Relaxed structures: Pm-3m YbHg(100) on Fm-3m LaS(100)

5 cells of YbHg(100) on 4 of LaS(100), with [02-1] along [011]; the film is strained by +2.0% and +2.0% in the plane and −2.3% along its normal. The learned potential PET-MAD placed the film on the substrate, for up to three pairs of terminations. DFT then relaxed up to 6 Å on each side of the interface, with the rest of the substrate held and the rest of the film rigid, and the same atoms of each slab alone.

The interface (20 Hg, 16 La, 16 S and 20 Yb atoms), relaxed in r2SCAN+rVV10:
72
Lattice="8.2953 0 0 0 8.2953 0 0 0 38.4" pbc="T T F"
S 4.146 0.006 6.848
S 8.294 0.006 6.848
S 4.146 4.153 6.848
S 8.294 4.153 6.848
La 2.072 2.08 7.095
La 6.219 2.08 7.095
La 2.072 6.227 7.095
La 6.219 6.227 7.095
La 0 0.004 9.893
La 4.148 0.004 9.893
S 2.072 2.078 9.901
S 6.22 2.078 9.901
La 0 4.152 9.893
La 4.148 4.152 9.893
S 2.072 6.226 9.901
S 6.22 6.226 9.901
La 2.081 2.068 12.755
La 6.212 2.074 12.755
La 2.085 6.233 12.755
La 6.216 6.236 12.757
S 0 0.006 12.925
S 0.002 4.153 12.892
S 4.148 4.152 12.925
S 4.149 0.006 12.984
S 2.079 2.084 15.642
S 6.235 2.08 15.636
S 2.071 6.24 15.634
S 6.216 6.215 15.637
La 8.286 4.145 15.842
La 4.136 4.169 15.918
La 0.011 8.285 15.917
La 4.176 0.015 16.117
Hg 1.822 1.093 18.62
Hg 5.07 2.645 18.686
Hg 3.402 6.073 18.664
Hg 6.678 7.762 18.717
Hg 0.197 4.462 18.918
Yb 5.893 5.214 20.347
Yb 4.231 0.239 20.431
Yb 7.605 1.917 20.384
Yb 2.66 3.562 20.423
Yb 0.938 6.981 20.405
Hg 0.117 4.431 22.243
Hg 1.758 1.119 22.327
Hg 5.131 2.756 22.288
Hg 3.428 6.051 22.29
Hg 6.749 7.719 22.262
Yb 4.266 0.268 24.141
Yb 7.584 1.926 24.141
Yb 2.606 3.586 24.141
Yb 5.925 5.245 24.141
Yb 0.948 6.904 24.141
Hg 1.777 1.097 25.918
Hg 5.095 2.756 25.918
Hg 0.118 4.415 25.918
Hg 3.436 6.074 25.918
Hg 6.754 7.733 25.918
Yb 4.268 0.266 27.817
Yb 7.586 1.925 27.817
Yb 2.609 3.584 27.817
Yb 5.927 5.243 27.817
Yb 0.95 6.902 27.817
Hg 1.779 1.099 29.767
Hg 5.097 2.758 29.767
Hg 0.12 4.417 29.767
Hg 3.438 6.076 29.767
Hg 6.756 7.735 29.767
Yb 4.269 0.266 31.534
Yb 7.587 1.925 31.534
Yb 2.61 3.584 31.534
Yb 5.928 5.244 31.534
Yb 0.95 6.903 31.534

The strained slab of Pm-3m YbHg(100) alone (20 Hg and 20 Yb atoms), relaxed in r2SCAN+rVV10:
40
Lattice="8.2953 0 0 0 8.2953 0 0 0 26.88" pbc="T T F"
Hg 1.789 1.093 7.048
Hg 5.098 2.756 7.045
Hg 0.123 4.434 7.045
Hg 3.435 6.095 7.049
Hg 6.759 7.739 7.049
Yb 4.274 0.276 8.771
Yb 7.593 1.937 8.761
Yb 2.611 3.594 8.761
Yb 5.926 5.25 8.762
Yb 0.95 6.913 8.772
Hg 1.782 1.109 10.687
Hg 5.1 2.767 10.685
Hg 0.122 4.423 10.686
Hg 3.441 6.082 10.688
Hg 6.759 7.742 10.688
Yb 4.27 0.277 12.525
Yb 7.589 1.936 12.525
Yb 2.611 3.595 12.525
Yb 5.93 5.254 12.525
Yb 0.952 6.913 12.525
Hg 1.782 1.107 14.302
Hg 5.1 2.766 14.302
Hg 0.123 4.425 14.302
Hg 3.441 6.084 14.302
Hg 6.759 7.743 14.302
Yb 4.273 0.275 16.201
Yb 7.591 1.935 16.201
Yb 2.614 3.594 16.201
Yb 5.932 5.253 16.201
Yb 0.955 6.912 16.201
Hg 1.784 1.109 18.151
Hg 5.102 2.768 18.151
Hg 0.125 4.427 18.151
Hg 3.443 6.086 18.151
Hg 6.761 7.745 18.151
Yb 4.274 0.276 19.918
Yb 7.592 1.935 19.918
Yb 2.614 3.594 19.918
Yb 5.933 5.253 19.918
Yb 0.955 6.912 19.918

The interface (20 Hg, 16 La, 16 S and 20 Yb atoms), relaxed in r2SCAN+rVV10:
72
Lattice="8.2953 0 0 0 8.2953 0 0 0 38.4" pbc="T T F"
S 4.146 0.006 6.73
S 8.294 0.006 6.73
S 4.146 4.153 6.73
S 8.294 4.153 6.73
La 2.072 2.08 6.977
La 6.219 2.08 6.977
La 2.072 6.227 6.977
La 6.219 6.227 6.977
La 0 0.004 9.775
La 4.148 0.004 9.775
S 2.072 2.078 9.783
S 6.22 2.078 9.783
La 0 4.152 9.775
La 4.148 4.152 9.775
S 2.072 6.226 9.783
S 6.22 6.226 9.783
La 2.078 2.071 12.707
La 6.223 2.078 12.706
S 0 4.146 12.702
S 4.147 4.146 12.681
La 2.072 6.215 12.708
La 6.216 6.221 12.707
S 0 8.294 12.727
S 4.147 8.294 12.702
La 4.147 4.138 15.538
La 8.293 4.143 15.546
La 4.148 8.288 15.547
La 0 8.288 15.603
S 2.114 2.055 15.691
S 6.234 2.107 15.687
S 2.062 6.171 15.693
S 6.178 6.226 15.689
Yb 2.882 1.78 18.421
Yb 6.492 2.865 18.419
Yb 1.801 5.376 18.422
Yb 5.396 6.465 18.418
Yb 8.286 8.261 19.162
Hg 4.146 4.119 20.041
Hg 5.527 0.72 20.286
Hg 0.741 2.719 20.304
Hg 7.54 5.501 20.287
Hg 2.748 7.521 20.296
Yb 3.243 1.693 22.201
Yb 6.564 3.217 22.2
Yb 1.717 5.018 22.198
Yb 5.042 6.543 22.197
Yb 8.29 8.266 22.319
Hg 5.8 0.799 24.088
Hg 0.823 2.458 24.088
Hg 4.141 4.117 24.088
Hg 7.46 5.777 24.088
Hg 2.482 7.436 24.088
Yb 3.312 1.629 25.865
Yb 6.63 3.288 25.865
Yb 1.653 4.947 25.865
Yb 4.971 6.606 25.865
Yb 8.289 8.265 25.865
Hg 5.802 0.803 27.72
Hg 0.825 2.462 27.72
Hg 4.143 4.121 27.72
Hg 7.461 5.78 27.72
Hg 2.484 7.439 27.72
Yb 3.312 1.626 29.578
Yb 6.63 3.285 29.578
Yb 1.653 4.944 29.578
Yb 4.971 6.603 29.578
Yb 8.289 8.262 29.578
Hg 5.799 0.794 31.405
Hg 0.822 2.453 31.405
Hg 4.14 4.112 31.405
Hg 7.458 5.771 31.405
Hg 2.481 7.43 31.405

The strained slab of Pm-3m YbHg(100) alone (20 Hg and 20 Yb atoms), relaxed in r2SCAN+rVV10:
40
Lattice="8.2953 0 0 0 8.2953 0 0 0 26.88" pbc="T T F"
Yb 3.314 1.614 7.054
Yb 6.633 3.272 7.053
Yb 1.656 4.933 7.053
Yb 4.975 6.591 7.054
Yb 8.292 8.25 7.056
Hg 5.802 0.785 8.776
Hg 0.826 2.445 8.776
Hg 4.144 4.103 8.776
Hg 7.463 5.761 8.776
Hg 2.486 7.421 8.776
Yb 3.314 1.613 10.706
Yb 6.633 3.272 10.706
Yb 1.655 4.931 10.706
Yb 4.974 6.59 10.706
Yb 8.291 8.249 10.705
Hg 5.802 0.784 12.591
Hg 0.825 2.443 12.591
Hg 4.143 4.102 12.591
Hg 7.461 5.761 12.591
Hg 2.484 7.42 12.591
Yb 3.313 1.613 14.368
Yb 6.631 3.272 14.368
Yb 1.654 4.931 14.368
Yb 4.972 6.591 14.368
Yb 8.29 8.25 14.368
Hg 5.803 0.787 16.223
Hg 0.826 2.446 16.223
Hg 4.144 4.105 16.223
Hg 7.463 5.764 16.223
Hg 2.485 7.423 16.223
Yb 3.314 1.61 18.081
Yb 6.632 3.269 18.081
Yb 1.655 4.928 18.081
Yb 4.973 6.587 18.081
Yb 8.291 8.247 18.081
Hg 5.8 0.779 19.908
Hg 0.823 2.438 19.908
Hg 4.141 4.097 19.908
Hg 7.459 5.756 19.908
Hg 2.482 7.415 19.908
